Relaxed point defects in GeSi4 (P41212)

Each is one defect in a periodic cell, named by the atoms that it adds and removes. Nearby atoms may have rearranged, and its site needn't be the most stable one. Unless it was free, the lattice is the bulk crystal's, which may come from another functional.

One Ge vacancy (Ge11Si48, charge +2), loosely relaxed in r2SCAN+rVV10:
59
Lattice="0 -8.9118 -5.2734 -8.9118 0 -5.2734 8.9118 8.9118 -5.2734" pbc="T T T"
Si -0.194 1.274 -13.629
Ge -2.656 -2.66 -13.185
Si 1.342 -0.254 -12.734
Si -0.577 -3.248 -12.126
Ge -1.821 1.804 -11.855
Si 3.209 0.543 -11.618
Si -4.231 -3.146 -11.399
Si 0.211 -1.384 -10.97
Si 0.234 7.607 -10.99
Si -1.21 3.876 -10.806
Ge 2.639 2.627 -10.595
Si 3.875 -1.266 -10.305
Si -5.011 -1.226 -10.31
Si -1.311 0.181 -10.109
Si 7.552 0.189 -10.129
Si -3.111 -4.322 -9.687
Si 5.667 4.722 -9.671
Si 0.592 3.211 -9.49
Ge 1.826 -1.846 -9.194
Ge 1.815 7.101 -9.244
Si -3.198 -0.606 -8.978
Si 5.676 -0.595 -8.982
Si -4.65 -5.917 -8.889
Si 4.21 3.12 -8.825
Si -0.171 1.313 -8.366
Si -7.595 -3.773 -8.169
Si 1.241 5.027 -8.18
Si 1.202 -3.944 -8.106
Ge -2.634 -2.698 -7.926
Ge 6.248 6.262 -7.915
Si -3.893 -7.755 -7.675
Si 5.039 1.245 -7.703
Si -3.835 1.237 -7.649
Si 1.348 -0.233 -7.466
Si 3.242 -4.63 -7.199
Si -5.771 -4.729 -7.102
Si 3.12 4.231 -7.037
Si 8.335 5.7 -6.86
Si -0.566 -3.219 -6.76
Ge -1.839 -7.104 -6.593
Ge -1.756 1.791 -6.616
Si 3.243 0.572 -6.376
Si -4.302 -3.103 -6.22
Si -5.623 0.882 -6.17
Si 4.66 5.764 -6.175
Si 0.229 -1.297 -5.664
Si -1.368 -5.017 -5.506
Si -1.215 3.849 -5.548
Ge 2.627 2.634 -5.301
Si -5.057 -1.161 -5.064
Si -1.334 0.223 -4.833
Si 5.806 4.667 -4.427
Si 0.57 3.2 -4.201
Si 0.213 -5.517 -3.908
Ge 1.847 -1.648 -3.89
Si -3.21 -0.612 -3.738
Si 4.322 3.054 -3.625
Si -0.236 1.349 -3.055
Si 1.38 -0.032 -2.076

One Ge vacancy (Ge11Si48, charge +4), relaxed in r2SCAN+rVV10:
59
Lattice="0 -8.9118 -5.2734 -8.9118 0 -5.2734 8.9118 8.9118 -5.2734" pbc="T T T"
Si -0.224 1.258 -13.624
Ge -2.636 -2.641 -13.187
Si 1.326 -0.249 -12.735
Si -0.572 -3.231 -12.125
Ge -1.833 1.792 -11.839
Si 3.183 0.549 -11.601
Si -4.232 -3.068 -11.394
Si 0.189 -1.368 -10.967
Si 0.198 7.563 -10.993
Si -1.208 3.853 -10.804
Ge 2.624 2.596 -10.516
Si 3.871 -1.266 -10.315
Si -5.042 -1.179 -10.289
Si -1.32 0.207 -10.083
Si 7.533 0.169 -10.125
Si -3.07 -4.224 -9.675
Si 5.732 4.649 -9.628
Si 0.576 3.209 -9.46
Ge 1.815 -1.81 -9.211
Ge 1.777 7.1 -9.243
Si 5.652 -0.589 -8.979
Si -3.245 -0.543 -8.959
Si 4.222 3.098 -8.792
Si -4.364 -5.71 -8.463
Si -0.189 1.324 -8.339
Si 1.127 -3.893 -8.15
Si -7.554 -3.836 -8.177
Si 1.239 5.03 -8.172
Ge -2.665 -2.614 -7.888
Ge 6.282 6.248 -7.923
Si -3.909 -7.806 -7.658
Si 5.035 1.229 -7.674
Si -3.847 1.39 -7.652
Si 1.341 -0.221 -7.469
Si 3.225 -4.356 -7.367
Si 3.134 4.262 -7.05
Si -5.793 -4.699 -6.927
Si 8.356 5.652 -6.864
Si -0.605 -3.193 -6.775
Ge -1.805 -7.113 -6.603
Si -5.55 0.247 -6.635
Ge -1.762 1.816 -6.591
Si 3.218 0.594 -6.369
Si 4.681 5.78 -6.185
Si -4.243 -3.168 -6.143
Si 0.208 -1.3 -5.699
Si -1.315 -5.027 -5.525
Si -1.214 3.878 -5.542
Ge 2.619 2.666 -5.337
Si -5.037 -1.296 -5.002
Si -1.337 0.222 -4.862
Si 5.827 4.688 -4.434
Si 0.582 3.217 -4.222
Ge 1.811 -1.747 -3.958
Si 0.246 -5.563 -3.925
Si -3.181 -0.62 -3.756
Si 4.26 3.156 -3.656
Si -0.246 1.369 -3.104
Si 1.251 -0.17 -2.184

One Ge vacancy (Ge11Si48, charge -2), loosely relaxed in r2SCAN+rVV10:
59
Lattice="0 -8.9118 -5.2734 -8.9118 0 -5.2734 8.9118 8.9118 -5.2734" pbc="T T T"
Si -0.034 1.476 -13.711
Ge -2.77 -2.7 -13.137
Si 1.339 -0.199 -12.755
Si -0.655 -3.236 -12.083
Ge -1.712 1.859 -11.93
Si 3.224 0.576 -11.599
Si -4.454 -3.338 -11.46
Si 0.222 -1.342 -11
Si 0.258 7.651 -10.971
Si -1.236 3.915 -10.764
Ge 2.651 2.669 -10.538
Si -5.052 -1.314 -10.371
Si 3.896 -1.227 -10.289
Si -1.312 0.215 -10.161
Si 7.628 0.269 -10.091
Si -3.341 -4.428 -9.668
Si -7.864 -5.571 -9.616
Si 0.58 3.225 -9.45
Ge 1.822 -1.86 -9.231
Ge 1.853 7.122 -9.236
Si -3.207 -0.662 -9.075
Si 5.726 -0.578 -8.964
Si -5.041 -5.975 -8.913
Si 4.27 3.166 -8.804
Si -0.201 1.313 -8.36
Si 1.253 -3.946 -8.154
Si -7.645 -3.793 -8.104
Si 1.207 5.052 -8.137
Ge -2.68 -2.755 -7.976
Ge 6.268 6.294 -7.889
Si -3.874 1.163 -7.751
Si -3.908 -7.622 -7.66
Si 5.078 1.27 -7.678
Si 1.343 -0.234 -7.498
Si -5.757 -4.66 -7.012
Si 3.116 4.251 -7.025
Si 2.905 -5.058 -6.887
Si -0.573 -3.243 -6.861
Si 8.349 5.751 -6.801
Ge -1.816 -7.038 -6.566
Ge -1.821 1.757 -6.635
Si 3.247 0.556 -6.391
Si -5.607 0.979 -6.203
Si 4.661 5.785 -6.159
Si -4.221 -3.111 -6.14
Si 0.219 -1.327 -5.705
Si -1.356 3.833 -5.516
Si -1.073 -5.024 -5.428
Ge 2.605 2.622 -5.307
Si -5.017 -1.116 -5.099
Si -1.336 0.207 -4.826
Si -3.057 -4.222 -4.387
Si 5.733 4.636 -4.386
Si 0.51 3.216 -4.235
Ge 1.827 -1.696 -3.875
Si -3.234 -0.552 -3.686
Si 4.18 3.086 -3.524
Si -0.224 1.346 -3.05
Si 1.429 -0.032 -2.097

One Ge vacancy (Ge11Si48, charge -4), loosely relaxed in r2SCAN+rVV10:
59
Lattice="0 -8.9118 -5.2734 -8.9118 0 -5.2734 8.9118 8.9118 -5.2734" pbc="T T T"
Si -0.092 1.481 -13.71
Ge -2.687 -2.662 -13.16
Si 1.307 -0.183 -12.776
Si -0.596 -3.233 -12.085
Ge -1.738 1.81 -11.904
Si 3.228 0.585 -11.662
Si -4.344 -3.231 -11.455
Si 0.202 -1.306 -11.002
Si 0.242 7.589 -11.01
Si -1.236 3.894 -10.791
Ge 2.648 2.67 -10.568
Si -5.045 -1.275 -10.322
Si 3.875 -1.216 -10.315
Si -1.364 0.215 -10.108
Si 7.633 0.24 -10.103
Si -7.812 -5.819 -9.804
Si -3.238 -4.327 -9.638
Si 0.58 3.227 -9.452
Ge 1.792 -1.819 -9.242
Ge 1.845 7.123 -9.249
Si -4.923 -5.892 -8.976
Si -3.257 -0.58 -8.96
Si 5.728 -0.577 -9.004
Si 4.256 3.143 -8.806
Si -7.673 -3.978 -8.255
Si -0.237 1.336 -8.328
Si 1.294 -3.892 -8.106
Si 1.241 5.057 -8.142
Ge -2.68 -2.683 -7.913
Ge 6.264 6.276 -7.925
Si -3.886 -7.588 -7.711
Si 5.06 1.245 -7.677
Si -3.987 1.212 -7.609
Si 1.324 -0.213 -7.482
Si -5.749 -4.685 -7.074
Si 3.134 4.237 -7.015
Si 8.376 5.681 -6.883
Si 2.983 -4.903 -6.806
Si -0.587 -3.265 -6.825
Ge -1.816 -7.067 -6.568
Ge -1.861 1.797 -6.587
Si 3.232 0.573 -6.357
Si 4.679 5.785 -6.158
Si -4.269 -3.12 -6.145
Si -5.821 0.961 -6.104
Si 0.21 -1.345 -5.714
Si -1.286 3.865 -5.477
Si -1.087 -5.075 -5.388
Ge 2.643 2.647 -5.251
Si -5.048 -1.119 -5.152
Si -1.332 0.211 -4.82
Si -3.091 -4.249 -4.423
Si 5.765 4.65 -4.375
Si 0.558 3.228 -4.166
Ge 1.801 -1.807 -3.923
Si -3.261 -0.554 -3.723
Si 4.185 3.162 -3.445
Si -0.202 1.313 -3.037
Si 1.44 -0.149 -2.156

One Ge vacancy (Ge11Si48, charge +1, atomic moments summing to 0.4 μB), loosely relaxed in r2SCAN+rVV10:
59
Lattice="0 -8.9118 -5.2734 -8.9118 0 -5.2734 8.9118 8.9118 -5.2734" pbc="T T T"
Si -0.17 1.356 -13.643
Ge -2.648 -2.643 -13.187
Si 1.322 -0.231 -12.753
Si -0.583 -3.244 -12.104
Ge -1.787 1.818 -11.867
Si 3.209 0.533 -11.631
Si -4.239 -3.085 -11.405
Si 0.194 -1.35 -10.981
Si 0.22 7.624 -10.96
Si -1.201 3.883 -10.791
Ge 2.648 2.62 -10.598
Si 3.891 -1.262 -10.314
Si -5.031 -1.192 -10.284
Si -1.337 0.204 -10.099
Si 7.564 0.235 -10.119
Si -3.204 -4.383 -9.719
Si 0.601 3.208 -9.478
Ge 1.82 -1.803 -9.217
Ge 1.809 7.091 -9.228
Si -4.788 -6.069 -9.059
Si -3.223 -0.593 -8.952
Si 5.687 -0.574 -8.984
Si 4.222 3.115 -8.824
Si -0.173 1.313 -8.356
Si 1.141 -3.887 -8.156
Si -7.645 -3.793 -8.154
Si 1.238 5.022 -8.157
Ge -2.692 -2.729 -7.954
Ge 6.278 6.229 -7.903
Si -3.898 -7.759 -7.701
Si 5.052 1.253 -7.68
Si -3.855 1.248 -7.585
Si 1.348 -0.225 -7.451
Si 3.194 -4.453 -7.274
Si -5.789 -4.788 -7.168
Si 3.13 4.233 -7.031
Si -0.615 -3.201 -6.789
Si 8.358 5.718 -6.823
Ge -1.858 -7.088 -6.607
Ge -1.749 1.783 -6.602
Si 3.241 0.59 -6.365
Si -4.298 -3.196 -6.22
Si 4.677 5.753 -6.165
Si -5.57 0.837 -6.025
Si 0.238 -1.308 -5.657
Si -1.304 -5.027 -5.514
Si -1.249 3.85 -5.535
Ge 2.624 2.647 -5.286
Si -5.032 -1.254 -5.045
Si -1.319 0.211 -4.812
Si -3.187 -4.232 -4.395
Si 5.806 4.652 -4.404
Si 0.487 -5.568 -4.158
Si 0.552 3.206 -4.199
Ge 1.85 -1.662 -3.843
Si -3.194 -0.651 -3.72
Si 4.288 3.073 -3.571
Si -0.222 1.351 -3.031
Si 1.406 -0.008 -2.018

One Ge vacancy (Ge11Si48, charge -1, atomic moments summing to 0.4 μB), loosely relaxed in r2SCAN+rVV10:
59
Lattice="0 -8.9118 -5.2734 -8.9118 0 -5.2734 8.9118 8.9118 -5.2734" pbc="T T T"
Si -0.035 1.471 -13.756
Ge -2.762 -2.689 -13.135
Si 1.338 -0.196 -12.78
Si -0.642 -3.223 -12.091
Ge -1.706 1.868 -11.947
Si 3.223 0.554 -11.619
Si -4.424 -3.26 -11.418
Si 0.212 -1.32 -11.01
Si 0.253 7.615 -10.976
Si -1.248 3.906 -10.755
Ge 2.644 2.648 -10.572
Si -5.045 -1.258 -10.339
Si 3.899 -1.24 -10.301
Si -1.321 0.235 -10.157
Si 7.617 0.24 -10.107
Si -3.265 -4.389 -9.685
Si 0.581 3.224 -9.464
Ge 1.816 -1.821 -9.242
Ge 1.837 7.093 -9.228
Si -4.854 -6.025 -8.957
Si -3.217 -0.607 -9.04
Si 5.716 -0.579 -8.967
Si 4.242 3.145 -8.814
Si -0.195 1.32 -8.36
Si 1.203 -3.887 -8.166
Si -7.641 -3.804 -8.17
Si 1.207 5.036 -8.135
Ge -2.692 -2.714 -7.976
Ge 6.275 6.248 -7.889
Si -3.877 -7.707 -7.664
Si -3.87 1.195 -7.663
Si 5.08 1.271 -7.681
Si 1.352 -0.215 -7.488
Si -5.773 -4.723 -7.099
Si 3.113 4.239 -7.017
Si -0.605 -3.2 -6.861
Si 2.855 -4.877 -6.835
Si 8.361 5.71 -6.821
Ge -1.818 -7.073 -6.582
Ge -1.793 1.774 -6.614
Si 3.251 0.582 -6.375
Si -4.248 -3.168 -6.184
Si 4.664 5.763 -6.153
Si -5.567 0.856 -6.091
Si 0.237 -1.311 -5.694
Si -1.171 -5.012 -5.496
Si -1.308 3.851 -5.524
Ge 2.611 2.637 -5.27
Si -5.011 -1.217 -5.059
Si -1.316 0.212 -4.818
Si 0.906 -5.524 -4.459
Si -3.106 -4.238 -4.394
Si 5.715 4.624 -4.358
Si 0.522 3.228 -4.213
Ge 1.839 -1.67 -3.861
Si -3.199 -0.613 -3.698
Si 4.146 3.092 -3.438
Si -0.205 1.35 -3.038
Si 1.433 -0.028 -2.053

One Ge vacancy (Ge11Si48, charge -3, atomic moments summing to 0.4 μB), loosely relaxed in r2SCAN+rVV10:
59
Lattice="0 -8.9118 -5.2734 -8.9118 0 -5.2734 8.9118 8.9118 -5.2734" pbc="T T T"
Si -0.054 1.477 -13.72
Ge -2.731 -2.682 -13.145
Si 1.328 -0.192 -12.767
Si -0.627 -3.232 -12.081
Ge -1.718 1.84 -11.923
Si 3.227 0.578 -11.623
Si -4.41 -3.298 -11.463
Si 0.219 -1.324 -10.999
Si 0.254 7.621 -10.989
Si -1.24 3.908 -10.774
Ge 2.649 2.669 -10.549
Si -5.048 -1.302 -10.352
Si 3.893 -1.222 -10.297
Si -1.332 0.218 -10.141
Si 7.631 0.255 -10.102
Si -7.825 -5.682 -9.706
Si -3.305 -4.385 -9.654
Si 0.578 3.227 -9.453
Ge 1.814 -1.843 -9.233
Ge 1.852 7.119 -9.242
Si -3.227 -0.626 -9.03
Si 5.731 -0.575 -8.977
Si -4.999 -5.937 -8.933
Si 4.265 3.157 -8.804
Si -0.217 1.324 -8.346
Si -7.661 -3.875 -8.178
Si 1.27 -3.926 -8.136
Si 1.22 5.053 -8.138
Ge -2.681 -2.724 -7.951
Ge 6.265 6.288 -7.904
Si -3.901 -7.605 -7.68
Si -3.926 1.177 -7.684
Si 5.07 1.262 -7.675
Si 1.333 -0.223 -7.492
Si -5.756 -4.667 -7.034
Si 3.124 4.244 -7.02
Si 2.929 -4.997 -6.842
Si -0.58 -3.252 -6.847
Si 8.36 5.718 -6.838
Ge -1.817 -7.046 -6.567
Ge -1.838 1.775 -6.615
Si 3.24 0.561 -6.375
Si -5.702 0.971 -6.158
Si 4.668 5.784 -6.158
Si -4.24 -3.112 -6.141
Si 0.213 -1.333 -5.711
Si -1.331 3.85 -5.5
Si -1.075 -5.046 -5.407
Ge 2.621 2.632 -5.282
Si -5.029 -1.115 -5.125
Si -1.333 0.212 -4.822
Si -3.069 -4.233 -4.403
Si 5.742 4.643 -4.378
Si 0.526 3.22 -4.209
Ge 1.813 -1.743 -3.899
Si -3.245 -0.55 -3.702
Si 4.178 3.117 -3.483
Si -0.212 1.332 -3.041
Si 1.437 -0.085 -2.122

One Si vacancy (Ge12Si47, charge +2), relaxed in r2SCAN+rVV10:
59
Lattice="0 -8.9118 -5.2734 -8.9118 0 -5.2734 8.9118 8.9118 -5.2734" pbc="T T T"
Si -0.047 1.29 -13.481
Ge -2.765 -2.58 -13.27
Si 1.564 -0.308 -12.492
Si -0.662 -3.198 -12.199
Ge -1.798 1.754 -11.861
Si -4.281 -3.123 -11.46
Si 0.159 -1.392 -10.931
Si 0.243 7.579 -10.936
Si -1.344 3.865 -10.801
Ge -6.276 -6.287 -10.553
Si 3.662 -1.14 -10.621
Ge 2.566 2.901 -10.47
Si -5.056 -1.247 -10.297
Si -1.363 0.185 -10.094
Si 7.659 0.198 -10.022
Si -3.122 -4.209 -9.69
Si 0.445 3.227 -9.443
Ge 1.786 -1.813 -9.233
Si 5.584 -0.532 -9.195
Ge 1.863 7.129 -9.17
Si -3.247 -0.599 -8.974
Si -4.657 -5.792 -8.833
Si 4.283 3.09 -8.769
Si -0.235 1.298 -8.319
Si 1.253 -3.89 -8.154
Si 1.23 5.049 -8.176
Si -7.676 -3.869 -8.14
Si -3.497 -7.576 -7.873
Ge -2.639 -2.658 -7.903
Ge 6.281 6.225 -7.881
Si -3.887 1.234 -7.686
Si 5.041 1.176 -7.702
Si 1.333 -0.218 -7.478
Si -5.75 -4.66 -7.078
Si 3.121 -4.696 -7.018
Si 3.089 4.205 -7.037
Si -0.564 -3.214 -6.826
Si 8.353 5.674 -6.777
Ge -1.841 1.806 -6.587
Ge -1.668 -7.087 -6.481
Si -5.686 0.574 -6.362
Si 3.224 0.558 -6.362
Si 4.586 5.786 -6.221
Si -4.216 -3.157 -6.143
Si 0.216 -1.327 -5.701
Si -1.26 3.892 -5.569
Si -1.18 -5.007 -5.46
Ge 2.623 2.617 -5.288
Si -5.034 -1.249 -5.058
Si -1.344 0.23 -4.83
Si -3.108 -4.272 -4.372
Si 5.676 4.689 -4.422
Si 0.558 3.25 -4.232
Si 0.609 -5.717 -4.134
Ge 1.794 -1.799 -3.941
Si -3.213 -0.664 -3.73
Si 4.205 3.113 -3.534
Si -0.187 1.354 -3.083
Si 1.324 -0.22 -2.184

One Si vacancy (Ge12Si47, charge +4), relaxed in r2SCAN+rVV10:
59
Lattice="0 -8.9118 -5.2734 -8.9118 0 -5.2734 8.9118 8.9118 -5.2734" pbc="T T T"
Si -0.262 1.412 -13.579
Ge -2.678 -2.602 -13.148
Si 1.037 -0.356 -12.878
Si -0.567 -3.211 -12.129
Ge -1.865 1.813 -11.821
Si -4.283 -3.12 -11.431
Si 0.23 7.576 -10.999
Si 0.248 -1.329 -10.92
Si -1.336 3.911 -10.784
Ge -6.277 -6.288 -10.573
Ge 2.55 3.01 -10.456
Si -5.048 -1.238 -10.285
Si 4.046 -1.694 -10.079
Si -1.34 0.204 -10.095
Si 7.62 0.202 -10.115
Si -3.129 -4.196 -9.668
Si 0.434 3.23 -9.431
Ge 1.849 7.062 -9.285
Ge 1.845 -1.841 -9.175
Si -3.232 -0.578 -8.982
Si 5.741 -0.538 -8.983
Si -4.676 -5.792 -8.85
Si 4.281 3.092 -8.798
Si -0.221 1.303 -8.307
Si -7.674 -3.868 -8.166
Si 1.261 5.033 -8.17
Si 1.208 -3.901 -8.124
Si -3.484 -7.549 -7.932
Ge -2.649 -2.629 -7.908
Ge 6.342 6.238 -7.948
Si 4.996 1.205 -7.653
Si -3.871 1.257 -7.693
Si 1.341 -0.209 -7.465
Si -5.755 -4.638 -7.093
Si 3.111 -4.669 -7.013
Si 3.099 4.156 -7.037
Si -0.591 -3.191 -6.833
Si 8.362 5.67 -6.809
Ge -1.83 1.825 -6.588
Ge -1.697 -7.051 -6.528
Si -5.687 0.589 -6.392
Si 3.204 0.564 -6.327
Si 4.677 5.683 -6.328
Si -4.219 -3.138 -6.158
Si 0.202 -1.322 -5.707
Si -1.205 -4.991 -5.499
Si -1.257 3.886 -5.512
Ge 2.62 2.623 -5.259
Si -5.031 -1.22 -5.085
Si -1.355 0.24 -4.834
Si -3.118 -4.267 -4.397
Si 5.691 4.71 -4.37
Si 0.606 -5.672 -4.211
Si 0.562 3.239 -4.208
Ge 1.79 -1.794 -3.964
Si -3.227 -0.656 -3.741
Si 4.197 3.136 -3.518
Si -0.19 1.343 -3.083
Si 1.331 -0.218 -2.213

One Si vacancy (Ge12Si47, charge -2), relaxed in r2SCAN+rVV10:
59
Lattice="0 -8.9118 -5.2734 -8.9118 0 -5.2734 8.9118 8.9118 -5.2734" pbc="T T T"
Si -0.06 1.29 -13.485
Ge -2.772 -2.533 -13.255
Si 1.571 -0.224 -12.437
Si -0.661 -3.151 -12.154
Ge -1.822 1.824 -11.893
Si -4.267 -3.149 -11.422
Si 3.811 -0.762 -11.037
Si 0.257 7.597 -10.957
Si 0.145 -1.334 -10.93
Si -1.304 3.911 -10.781
Ge 2.52 2.408 -10.709
Ge -6.247 -6.283 -10.493
Si -5.048 -1.222 -10.327
Si -1.364 0.249 -10.112
Si 7.67 0.235 -10.038
Si -3.17 -4.319 -9.623
Si 0.562 3.276 -9.511
Ge 1.928 -1.736 -9.358
Si 5.565 -0.481 -9.241
Ge 1.835 7.182 -9.139
Si -3.233 -0.577 -8.992
Si 4.119 3.11 -8.914
Si -4.668 -5.929 -8.638
Si -0.213 1.381 -8.361
Si 1.273 -3.809 -8.191
Si 1.183 5.078 -8.163
Si -7.652 -3.868 -8.147
Ge 6.293 6.227 -7.964
Ge -2.67 -2.662 -7.907
Si 5.018 1.271 -7.772
Si -3.881 1.26 -7.689
Si 1.332 -0.207 -7.541
Si -3.913 -7.895 -7.341
Si 3.112 4.29 -7.091
Si -5.817 -4.704 -6.969
Si 3.105 -4.687 -7.004
Si -0.565 -3.218 -6.844
Si 8.352 5.701 -6.822
Ge -1.747 -7.134 -6.573
Ge -1.806 1.83 -6.602
Si 3.226 0.594 -6.41
Si -5.672 0.576 -6.345
Si 4.605 5.912 -6.262
Si -4.261 -3.146 -6.153
Si 0.209 -1.296 -5.743
Si -1.216 -5.055 -5.507
Si -1.27 3.92 -5.541
Ge 2.646 2.686 -5.334
Si -5.007 -1.233 -5.003
Si -1.328 0.248 -4.84
Si 5.679 4.768 -4.457
Si -3.148 -4.299 -4.416
Si 0.584 3.277 -4.229
Si 0.587 -5.709 -4.146
Ge 1.792 -1.791 -3.974
Si -3.188 -0.566 -3.668
Si 4.216 3.16 -3.546
Si -0.18 1.371 -3.088
Si 1.345 -0.196 -2.205

One Si vacancy (Ge12Si47, charge -4), loosely relaxed in r2SCAN+rVV10:
59
Lattice="0 -8.9118 -5.2734 -8.9118 0 -5.2734 8.9118 8.9118 -5.2734" pbc="T T T"
Si -0.09 1.228 -13.548
Ge -2.679 -2.574 -13.208
Si 1.743 -0.039 -12.555
Si -0.568 -3.145 -12.107
Ge -1.782 1.797 -11.889
Si -4.244 -3.148 -11.433
Si 0.321 -1.262 -11.004
Si 0.213 7.589 -10.957
Si 3.808 -0.775 -10.784
Si -1.242 3.871 -10.757
Ge 2.642 2.261 -10.683
Ge -6.256 -6.281 -10.513
Si -5.032 -1.234 -10.311
Si -1.289 0.21 -10.116
Si 7.595 0.244 -10.079
Si 5.758 4.619 -9.66
Si -3.167 -4.301 -9.638
Si 0.658 3.225 -9.517
Ge 1.981 -1.785 -9.296
Si 5.587 -0.551 -9.159
Ge 1.798 7.202 -9.14
Si -3.19 -0.585 -8.996
Si 4.147 3.101 -8.846
Si -4.64 -5.938 -8.717
Si -0.185 1.362 -8.344
Si 1.236 -3.83 -8.169
Si 1.23 5.059 -8.17
Si -7.658 -3.92 -8.135
Ge -2.667 -2.675 -7.896
Ge 6.246 6.246 -7.922
Si -3.872 1.245 -7.684
Si 5.048 1.246 -7.724
Si 1.343 -0.24 -7.509
Si -4.215 -7.932 -7.386
Si -5.799 -4.787 -6.983
Si 3.104 -4.678 -7.009
Si 3.151 4.299 -7.034
Si -0.582 -3.25 -6.81
Si 8.335 5.682 -6.827
Ge -1.934 -7.153 -6.625
Ge -1.791 1.824 -6.588
Si -5.685 0.558 -6.353
Si 3.23 0.588 -6.378
Si -4.282 -3.189 -6.162
Si 4.619 5.928 -6.139
Si 0.208 -1.322 -5.718
Si -1.262 -5.097 -5.514
Si -1.24 3.925 -5.517
Ge 2.642 2.68 -5.297
Si -5.036 -1.272 -5.024
Si -1.354 0.212 -4.83
Si 5.753 4.723 -4.414
Si 0.55 -5.743 -4.166
Si 0.573 3.235 -4.179
Ge 1.802 -1.827 -3.948
Si -3.251 -0.552 -3.664
Si 4.236 3.154 -3.529
Si -0.239 1.343 -3.053
Si 1.314 -0.212 -2.198

One Si vacancy (Ge12Si47, charge +1, atomic moments summing to 0.5 μB), loosely relaxed in r2SCAN+rVV10:
59
Lattice="0 -8.9118 -5.2734 -8.9118 0 -5.2734 8.9118 8.9118 -5.2734" pbc="T T T"
Si -0.094 1.32 -13.5
Ge -2.723 -2.596 -13.25
Si 1.632 -0.035 -12.319
Si -0.603 -3.148 -12.165
Ge -1.829 1.777 -11.869
Si -4.267 -3.118 -11.457
Si 0.19 -1.305 -10.918
Si 0.268 7.588 -10.903
Si -1.312 3.862 -10.788
Ge 2.463 2.446 -10.737
Ge -6.288 -6.277 -10.553
Si 3.727 -1.243 -10.583
Si -5.05 -1.239 -10.294
Si -1.366 0.225 -10.078
Si 7.647 0.198 -10.029
Si -3.121 -4.2 -9.679
Si 5.739 4.582 -9.655
Si 0.531 3.26 -9.502
Ge 1.794 -1.807 -9.22
Si 5.599 -0.564 -9.163
Ge 1.889 7.241 -9.066
Si -3.246 -0.581 -8.959
Si 4.156 2.984 -8.916
Si -4.663 -5.772 -8.839
Si -0.222 1.366 -8.329
Si 1.241 5.087 -8.179
Si -7.661 -3.874 -8.134
Si 1.237 -3.877 -8.138
Si -3.505 -7.579 -7.904
Ge -2.678 -2.648 -7.877
Ge 6.282 6.182 -7.896
Si 5.018 1.183 -7.724
Si -3.883 1.254 -7.672
Si 1.321 -0.194 -7.482
Si 3.095 4.157 -7.108
Si -5.783 -4.743 -7.044
Si 3.118 -4.681 -7.016
Si -0.588 -3.204 -6.818
Si 8.367 5.678 -6.77
Ge -1.825 1.849 -6.585
Ge -1.684 -7.092 -6.494
Si -5.68 0.581 -6.353
Si 3.221 0.557 -6.361
Si 4.612 5.701 -6.229
Si -4.274 -3.19 -6.137
Si 0.216 -1.315 -5.704
Si -1.218 -5.006 -5.467
Si -1.238 3.935 -5.547
Ge 2.628 2.624 -5.299
Si -5.035 -1.245 -5.047
Si -1.337 0.25 -4.831
Si 5.711 4.669 -4.406
Si 0.569 3.253 -4.219
Si 0.583 -5.697 -4.146
Ge 1.796 -1.799 -3.939
Si -3.197 -0.683 -3.737
Si 4.202 3.123 -3.533
Si -0.178 1.356 -3.073
Si 1.332 -0.22 -2.174

One Si vacancy (Ge12Si47, charge -3, atomic moments summing to 0.4 μB), loosely relaxed in r2SCAN+rVV10:
59
Lattice="0 -8.9118 -5.2734 -8.9118 0 -5.2734 8.9118 8.9118 -5.2734" pbc="T T T"
Si -0.087 1.267 -13.516
Ge -2.74 -2.531 -13.243
Si 1.618 -0.152 -12.497
Si -0.631 -3.142 -12.138
Ge -1.816 1.814 -11.892
Si -4.262 -3.141 -11.434
Si 0.222 -1.312 -10.954
Si 3.799 -0.682 -10.981
Si 0.235 7.598 -10.965
Si -1.288 3.9 -10.772
Ge 2.565 2.349 -10.683
Ge -6.256 -6.279 -10.503
Si -5.044 -1.219 -10.325
Si -1.333 0.23 -10.118
Si 7.633 0.242 -10.06
Si -3.175 -4.303 -9.634
Si 0.593 3.259 -9.512
Ge 1.979 -1.763 -9.338
Si 5.556 -0.494 -9.229
Ge 1.811 7.191 -9.146
Si -3.219 -0.573 -8.997
Si 4.125 3.122 -8.877
Si -4.661 -5.927 -8.675
Si -0.204 1.371 -8.359
Si 1.245 -3.81 -8.185
Si 1.196 5.073 -8.166
Si -7.656 -3.889 -8.141
Ge -2.674 -2.661 -7.905
Ge 6.268 6.237 -7.949
Si 5.022 1.268 -7.756
Si -3.88 1.264 -7.693
Si 1.339 -0.225 -7.539
Si -3.977 -7.894 -7.392
Si 3.129 4.319 -7.062
Si -5.815 -4.745 -6.969
Si 3.094 -4.676 -7.008
Si -0.578 -3.229 -6.83
Si 8.34 5.695 -6.827
Ge -1.799 -7.137 -6.602
Ge -1.801 1.833 -6.603
Si -5.678 0.574 -6.354
Si 3.219 0.601 -6.399
Si -4.276 -3.161 -6.162
Si 4.596 5.966 -6.21
Si 0.214 -1.306 -5.741
Si -1.238 -5.067 -5.509
Si -1.263 3.927 -5.535
Ge 2.643 2.699 -5.324
Si -5.023 -1.245 -5.015
Si -1.329 0.235 -4.852
Si -3.155 -4.291 -4.408
Si 5.7 4.772 -4.449
Si 0.567 -5.721 -4.153
Si 0.577 3.268 -4.213
Ge 1.798 -1.808 -3.968
Si -3.199 -0.565 -3.689
Si 4.221 3.172 -3.542
Si -0.195 1.359 -3.087
Si 1.334 -0.204 -2.209
